Relaxed structures from a DFT study of the aqueous half-reaction [Mn(NH3)3(H2O)3]³⁺ + e⁻ ⇌ [Mn(NH3)3(H2O)3]²⁺

They can include metastable forms and fragments. Learned potentials proposed many of the starting structures.

A dissolved species (15 H, 1 Mn, 3 N and 3 O atoms, charge +3, quintet), relaxed in B3LYP-D4 in a continuum of water:
22
pbc="F F F"
Mn -0.021 0.031 -0.039
N -0.81 -1.6 0.89
H -0.205 -2.424 0.785
H -1.735 -1.863 0.534
H -0.911 -1.42 1.896
N 1.75 -0.397 0.851
H 1.663 -0.447 1.873
H 2.442 0.329 0.636
H 2.133 -1.293 0.527
N -1.835 0.431 -0.858
H -2.142 -0.328 -1.477
H -1.78 1.287 -1.421
H -2.566 0.572 -0.152
O 0.76 1.631 -1.016
O -0.454 1.376 1.651
O 0.484 -1.128 -1.837
H 0.821 -0.647 -2.612
H 0.925 2.437 -0.494
H -1.319 1.816 1.711
H 1.545 1.489 -1.575
H 0.203 2.059 1.868
H 1.052 -1.911 -1.743

A dissolved species (15 H, 1 Mn, 3 N and 3 O atoms, charge +3, quintet), relaxed in B3LYP-D4 in a continuum of water:
22
pbc="F F F"
Mn -0.042 0.005 -0.04
N -0.426 0.729 -1.897
H -0.143 1.709 -2.011
H 0.059 0.18 -2.616
H -1.431 0.672 -2.092
N 1.9 0.583 -0.242
H 2.202 0.621 -1.221
H 2.546 -0.05 0.243
H 2.033 1.52 0.157
N 0.396 -0.631 1.836
H -0.463 -0.898 2.33
H 0.863 0.091 2.397
H 1.009 -1.454 1.818
O 0.41 -1.964 -0.919
O -0.728 1.925 0.787
O -1.959 -0.654 0.091
H 1.139 -2.48 -0.535
H -0.324 -2.589 -1.035
H -1.022 1.973 1.712
H -1.357 2.471 0.286
H -2.102 -1.6 0.274
H -2.559 -0.158 0.675

A dissolved species (15 H, 1 Mn, 3 N and 3 O atoms, charge +3, quintet), relaxed in B3LYP-D4 in a continuum of water:
22
pbc="F F F"
Mn 0.033 -0.029 -0.013
N -1.803 0.639 -0.552
H -2.045 0.303 -1.492
H -2.532 0.305 0.09
H -1.852 1.664 -0.57
N 1.893 -0.606 0.56
H 2.353 -1.112 -0.206
H 1.851 -1.239 1.367
H 2.496 0.184 0.816
N -0.127 1.034 1.716
H 0.275 1.971 1.594
H -1.1 1.156 2.018
H 0.371 0.585 2.493
O 0.934 1.625 -1.157
O 0.202 -1.174 -1.678
O -0.794 -1.82 0.964
H -0.665 -2.676 0.522
H 0.379 -0.711 -2.517
H 0.472 1.956 -1.946
H -0.494 -1.832 -1.857
H 1.873 1.587 -1.404
H -1.721 -1.809 1.253

A dissolved species (15 H, 1 Mn, 3 N and 3 O atoms, charge +3, quintet), relaxed in B3LYP-D4 in a continuum of water:
22
pbc="F F F"
Mn -0.025 0.029 -0.031
N -0.723 -1.631 0.918
H -1.069 -1.385 1.853
H 0.002 -2.348 1.038
H -1.496 -2.075 0.41
N 1.784 -0.294 0.826
H 2.433 0.464 0.586
H 2.205 -1.173 0.501
H 1.727 -0.339 1.851
N -1.879 0.323 -0.804
H -2.092 -0.382 -1.519
H -1.929 1.243 -1.253
H -2.622 0.281 -0.096
O 0.645 1.639 -1.072
O -0.517 1.397 1.623
O 0.509 -1.156 -1.808
H 0.681 -0.678 -2.637
H 0.781 2.463 -0.572
H -1.254 2.024 1.53
H 1.425 1.519 -1.644
H 0.201 1.903 2.039
H 1.213 -1.823 -1.737

A dissolved species with 12 outer waters (39 H, 1 Mn, 3 N and 15 O atoms, charge +3, quintet), relaxed in B3LYP-D4 in a continuum of water:
58
pbc="F F F"
Mn 0.001 0.356 0.216
N -0.662 -1.16 1.384
H 0.053 -1.899 1.479
H -1.524 -1.588 1.018
H -0.852 -0.796 2.33
N 1.895 0.044 0.916
H 2.101 0.659 1.71
H 2.576 0.26 0.183
H 2.052 -0.931 1.217
N -1.878 0.626 -0.512
H -2.458 -0.225 -0.449
H -1.822 0.899 -1.498
H -2.365 1.379 -0.004
O 0.61 1.934 -0.848
O -0.324 1.895 1.839
O 0.455 -0.951 -1.533
H 0.934 -0.419 -2.215
H 1.127 2.602 -0.313
H -0.397 1.483 2.739
H 1.103 1.715 -1.69
H 0.407 2.553 1.832
H 1.003 -1.768 -1.378
O 1.757 -2.819 1.516
H 1.839 -3.146 0.588
H 2.149 -3.498 2.084
O 1.681 0.95 -3.053
H 2.644 0.93 -3.168
H 1.301 1.238 -3.924
O 1.747 -3.289 -1.155
H 1.073 -3.929 -1.509
H 2.561 -3.446 -1.658
O -2.951 2.626 1.5
H -1.98 2.598 1.658
H -3.185 3.564 1.436
O -3.62 1.056 3.669
H -3.498 1.691 2.923
H -4.036 1.571 4.377
O 1.749 3.472 0.975
H 2.653 3.175 1.254
H 1.779 4.44 0.929
O -0.31 -4.799 -2.042
H -0.157 -5.306 -2.854
H -0.871 -4.033 -2.314
O 4.194 2.571 1.743
H 4.175 2.153 2.618
H 4.531 1.88 1.151
O 0.623 1.72 -5.423
H 0.134 2.557 -5.373
H -0.019 1.083 -5.773
O -1.677 -2.45 -2.485
H -0.957 -1.812 -2.264
H -2.023 -2.178 -3.348
O -3.04 -2.072 -0.14
H -2.707 -2.313 -1.036
H -3.98 -2.304 -0.127
O -0.99 0.403 3.951
H -0.668 0.42 4.864
H -1.955 0.627 3.99
